Relaxed surfaces of Zn2HgMgSe4 (I-4)

Miller indices refer to the conventional cell with roughly a = 5.9 Å, c = 11.7 Å. A slab's termination, or an adsorbate's site, needn't be the most stable one. Unless it was free, the lattice is the bulk crystal's, which may come from another functional.

A (001) slab (3 Hg, 3 Mg, 12 Se and 6 Zn atoms), relaxed in r2SCAN with the first 14 atoms held:
24
Lattice="5.8896 0 0 0 5.8896 0 0 0 31.7139" pbc="T T F"
Se 4.371 1.615 11.467
Se 1.519 4.275 11.467
Hg 0 0 12.958
Zn 2.945 2.945 12.958
Se 1.615 1.519 14.449
Se 4.275 4.371 14.449
Zn 2.945 0 15.857
Mg 0 2.945 15.857
Se 4.463 1.33 17.265
Se 1.426 4.559 17.265
Zn 0 0 18.756
Hg 2.945 2.945 18.756
Se 1.33 1.426 20.247
Se 4.559 4.463 20.247
Zn 0 0 8.441
Se 1.536 1.63 8.573
Se 4.354 4.26 8.573
Mg 2.945 0 10.05
Zn 0 2.945 10.04
Mg 2.945 0 21.671
Zn 0 2.945 21.678
Se 4.225 1.772 23.139
Se 1.665 4.118 23.139
Hg 0 0 23.388

A (110) slab (6 Hg, 6 Mg, 24 Se and 12 Zn atoms), relaxed in r2SCAN:
48
Lattice="8.3291 0 0 0 11.5959 0 0 0 26.8137" pbc="T T F"
Se 4.291 4.744 6.835
Se 0.249 10.46 6.9
Zn 1.151 8.747 7.99
Mg 4.17 2.734 8.116
Zn 4.275 5.868 8.849
Se 6.073 7.556 9.043
Zn 8.22 11.491 8.973
Se 2.043 1.547 9.134
Se 6.211 1.424 9.17
Se 2.029 7.103 9.331
Hg 7.835 5.937 9.763
Hg 4.034 0.08 9.913
Se 4.158 4.378 11.06
Se 8.241 10.178 11.13
Zn 2.238 2.848 11.189
Zn 6.315 8.616 11.204
Mg 6.186 2.789 11.353
Se 0.091 4.115 11.442
Mg 1.941 8.606 11.401
Se 4.198 9.842 11.64
Se 2.236 1.428 13.246
Zn 0.023 5.694 13.343
Se 6.433 7.219 13.265
Hg 4.183 5.733 13.375
Hg 8.311 11.531 13.439
Se 6.06 1.421 13.548
Zn 4.142 11.492 13.47
Se 1.928 7.226 13.568
Se 8.295 4.045 15.174
Mg 2.224 2.808 15.412
Se 4.073 9.913 15.372
Mg 6.308 8.587 15.46
Zn 6.179 2.818 15.61
Zn 1.927 8.646 15.624
Se 4.253 4.38 15.684
Se 0.007 10.176 15.754
Hg 0.131 5.878 16.901
Hg 4.659 0.139 17.05
Se 2.135 1.305 17.483
Se 6.282 7.222 17.644
Se 2.122 7.345 17.679
Se 6.42 1.758 17.77
Zn 4.273 5.694 17.84
Zn 8.219 0.07 17.965
Mg 8.324 8.532 18.698
Zn 3.013 2.949 18.824
Se 3.916 4.662 19.914
Se 8.203 10.542 19.979

A (001) slab (3 Hg, 3 Mg, 12 Se and 6 Zn atoms), relaxed in r2SCAN with the first 12 atoms held:
24
Lattice="5.8896 0 0 0 5.8896 0 0 0 30.2229" pbc="T T F"
Hg 0 0 11.467
Zn 2.945 2.945 11.467
Se 1.615 1.519 12.958
Se 4.275 4.371 12.958
Zn 2.945 0 14.366
Mg 0 2.945 14.366
Se 4.463 1.33 15.774
Se 1.426 4.559 15.774
Zn 0 0 17.265
Hg 2.945 2.945 17.265
Se 1.33 1.426 18.756
Se 4.559 4.463 18.756
Se 0.803 0.915 7.201
Se 5.087 4.975 7.201
Mg 2.945 0 8.52
Zn 0 2.945 8.583
Se 4.32 1.646 9.974
Se 1.57 4.243 9.974
Mg 2.945 0 20.174
Zn 0 2.945 20.182
Se 4.575 1.411 21.651
Se 1.315 4.479 21.651
Zn 2.945 2.945 21.806
Hg 0 0 24.986

A (102) slab (5 Hg, 5 Mg, 20 Se and 10 Zn atoms), relaxed in r2SCAN with the first 8 atoms held:
40
Lattice="5.8896 0 0 0 16.5292 0 0 0 22.783" pbc="T T F"
Se 1.426 0.098 11.292
Se 1.615 4.104 11.3
Zn 2.945 2.034 11.362
Zn 2.945 6.166 11.362
Mg 2.945 10.298 11.362
Se 1.33 12.302 11.365
Hg 2.945 14.431 11.362
Se 1.519 8.16 11.491
Se 1.334 4.353 7.045
Se 1.587 8.304 6.951
Se 1.256 16.491 7.102
Se 1.348 12.303 7.191
Hg 2.507 2.152 7.711
Zn 2.556 6.269 7.74
Zn 2.568 10.338 7.723
Mg 2.56 14.436 7.73
Hg 0.134 8.286 9.148
Zn 0.054 0.004 9.208
Mg 0.011 4.148 9.238
Zn 0.03 12.382 9.231
Se 4.585 14.461 9.238
Se 4.33 6.187 9.337
Se 4.399 10.43 9.26
Se 4.497 1.996 9.428
Se 4.419 6.231 13.346
Se 4.326 1.97 13.391
Se 4.576 10.27 13.364
Zn 0.03 8.196 13.497
Zn 0.04 12.323 13.506
Se 4.486 14.331 13.533
Mg 0.016 16.476 13.483
Hg 0.13 4.074 13.582
Zn 2.548 14.424 14.934
Zn 2.56 1.937 15
Mg 2.563 6.081 15.046
Hg 2.52 10.249 15.007
Se 1.2 8.11 15.63
Se 1.323 12.481 15.568
Se 1.469 16.443 15.586
Se 1.52 3.92 15.813

A (103) slab (8 Hg, 8 Mg, 32 Se and 16 Zn atoms), relaxed in r2SCAN with the first 22 atoms held:
64
Lattice="10.9697 0 0 3.1621 11.3468 0 0 0 27.2461" pbc="T T F"
Se 4.549 0.113 11.543
Se 6.13 5.787 11.543
Zn 7.71 3.965 12.007
Zn 9.291 9.639 12.007
Se 9.952 4.821 12.524
Se 11.533 10.495 12.524
Mg 11.614 2.878 12.815
Mg 13.195 8.551 12.815
Se 2.97 3.905 13.21
Se 4.551 9.579 13.21
Hg 4.548 1.79 13.623
Hg 6.129 7.463 13.623
Se 7.044 2.671 13.984
Se 8.625 8.344 13.984
Zn 8.452 0.702 14.431
Zn 10.033 6.375 14.431
Se 10.776 1.435 14.775
Se 12.357 7.108 14.775
Zn 2.967 5.287 15.239
Zn 4.548 10.961 15.239
Se 3.628 0.47 15.755
Se 5.209 6.143 15.755
Se 7.103 5.736 7.32
Se 5.658 0.177 7.405
Se 10.945 4.486 8.114
Hg 6.8 10.329 8.098
Se 12.481 10.275 8.074
Zn 8.554 4.285 8.329
Zn 10.187 9.837 8.486
Se 3.762 3.653 9.086
Zn 2.729 8.661 9.217
Zn 1.487 3.062 9.256
Mg 6.928 6.981 9.404
Se 5.179 9.019 9.426
Mg 5.328 1.715 9.559
Se 7.725 2.603 9.963
Se 9.236 8.236 9.986
Hg 10.799 6.014 10.226
Hg 9.227 0.457 10.312
Se 0.783 1.309 10.757
Se 2.336 6.967 10.8
Zn 3.869 4.934 11.117
Zn 5.401 10.747 11.272
Mg 8.473 9.904 15.973
Mg 6.771 4.14 16.133
Se 9.196 5.144 16.397
Se 10.825 10.828 16.428
Hg 10.808 3.015 16.99
Hg 12.407 8.672 16.999
Se 3.942 9.621 17.197
Se 2.314 4.001 17.253
Zn 3.844 2.075 17.692
Zn 5.21 7.44 17.833
Se 7.692 8.249 17.844
Zn 7.785 1.308 17.982
Zn 9.669 6.782 18.038
Se 6.056 2.885 18.222
Mg 0.651 0.224 18.801
Mg 2.526 5.929 18.971
Se 9.784 1.873 19.145
Hg 7.014 10.236 19.148
Se 11.51 7.525 19.219
Se 2.866 1.034 19.801
Se 4.603 6.741 19.938

A (110) slab (6 Hg, 6 Mg, 24 Se and 12 Zn atoms), relaxed in r2SCAN:
48
Lattice="8.3291 0 0 0 11.5959 0 0 0 26.9494" pbc="T T F"
Se 2.328 1.502 7.041
Se 5.98 1.536 7.163
Hg 8.323 0.747 7.528
Zn 4.131 0.25 7.901
Se 8.244 4.312 8.91
Mg 2.141 3.039 9.154
Zn 6.168 3.037 9.158
Se 4.232 4.477 9.213
Se 4.129 9.87 9.208
Se 0.088 10.079 9.34
Mg 6.317 8.828 9.921
Zn 2.061 8.894 9.942
Se 6.372 1.458 11.192
Hg 8.321 5.339 11.228
Se 1.958 1.462 11.307
Zn 4.17 5.639 11.282
Zn 8.324 11.572 11.361
Se 2.157 7.099 11.456
Hg 4.179 0.037 11.588
Se 6.173 7.053 11.634
Se 4.098 4.179 13.31
Se 8.249 10.027 13.301
Zn 2.067 2.763 13.389
Mg 6.278 2.777 13.392
Se 0.08 4.229 13.648
Mg 2.051 8.575 13.557
Zn 6.262 8.561 13.56
Se 4.231 9.977 13.639
Se 2.156 1.255 15.316
Hg 4.15 5.835 15.361
Se 6.172 1.301 15.493
Zn 0.005 5.774 15.588
Se 6.371 7.26 15.642
Hg 0.008 11.137 15.721
Zn 4.159 11.437 15.667
Se 1.957 7.256 15.757
Mg 2.012 3.03 17.028
Zn 6.268 3.096 17.008
Se 8.241 4.281 17.609
Se 4.2 4.072 17.742
Se 4.098 10.275 17.737
Zn 2.161 8.835 17.791
Mg 6.188 8.837 17.795
Se 0.085 10.109 18.039
Zn 4.198 6.048 19.049
Hg 0.007 6.545 19.422
Se 2.349 7.334 19.786
Se 6.001 7.3 19.908
